Relaxed crystal structures

Ca5Ge2N6 (C2/c), relaxed in r2SCAN:
{"group": "C2/c", "cell": {"a": 10.171, "b": 6.001, "c": 12.987, "beta": 99.45}, "sites": [["Ca", "4e", 0, 0.1219, 0.25], ["Ca", "8f", 0.0753, 0.2466, 0.0055], ["Ca", "8f", 0.1513, 0.4084, 0.7157], ["Ge", "8f", 0.2199, 0.3731, 0.4201], ["N", "8f", 0.0495, 0.4587, 0.3707], ["N", "8f", 0.1522, 0.0286, 0.6553], ["N", "8f", 0.2284, 0.0482, 0.4363]]}

Ca2GaGeN (P21/m), relaxed in r2SCAN:
{"group": "P2_1/m", "cell": {"a": 6.644, "b": 3.91, "c": 8.175, "beta": 108.13}, "sites": [["Ca", "2e", 0.1799, 0.25, 0.3725], ["Ca", "2e", 0.1942, 0.25, 0.9673], ["Ga", "2e", 0.5327, 0.25, 0.7516], ["Ge", "2e", 0.6879, 0.25, 0.3017], ["N", "2e", 0.8307, 0.25, 0.8303]]}

SrCaGe (Pnma), relaxed in HSEsol:
{"group": "Pnma", "cell": {"a": 8.058, "b": 4.904, "c": 9.084}, "sites": [["Sr", "4c", 0.0215, 0.25, 0.179], ["Ca", "4c", 0.148, 0.25, 0.5735], ["Ge", "4c", 0.2672, 0.25, 0.8937]]}

Li4Ca3Ge2N6 (C2/m), relaxed in r2SCAN:
{"group": "C2/m", "cell": {"a": 5.809, "b": 10.098, "c": 6.052, "beta": 91.64}, "sites": [["Li", "8j", 0.1392, 0.3211, 0.875], ["Ca", "2a", 0, 0, 0], ["Ca", "4h", 0, 0.1789, 0.5], ["Ge", "4i", 0.3823, 0, 0.6779], ["N", "4i", 0.2871, 0, 0.3573], ["N", "8j", 0.2183, 0.3459, 0.2031]]}

CaGeTe2 (Pm), relaxed in r2SCAN:
{"group": "Pm", "cell": {"a": 4.531, "b": 4.347, "c": 6.348, "beta": 92.22}, "sites": [["Ca", "1a", 0, 0, 0], ["Ge", "1b", 0.4243, 0.5, 0.5471], ["Te", "1a", 0.02, 0, 0.5043], ["Te", "1b", 0.4957, 0.5, 0.9857]]}

BaCaGe (Pnma), relaxed in r2SCAN:
{"group": "Pnma", "cell": {"a": 8.599, "b": 5.093, "c": 9.133}, "sites": [["Ba", "4c", 0.0276, 0.25, 0.1766], ["Ca", "4c", 0.1417, 0.25, 0.5759], ["Ge", "4c", 0.2825, 0.25, 0.8931]]}

Ca2LaGeN (P4/mmm), relaxed in r2SCAN:
{"group": "P4/mmm", "cell": {"a": 4.802, "c": 5.012}, "sites": [["Ca", "2e", 0, 0.5, 0.5], ["La", "1a", 0, 0, 0], ["Ge", "1c", 0.5, 0.5, 0], ["N", "1b", 0, 0, 0.5]]}
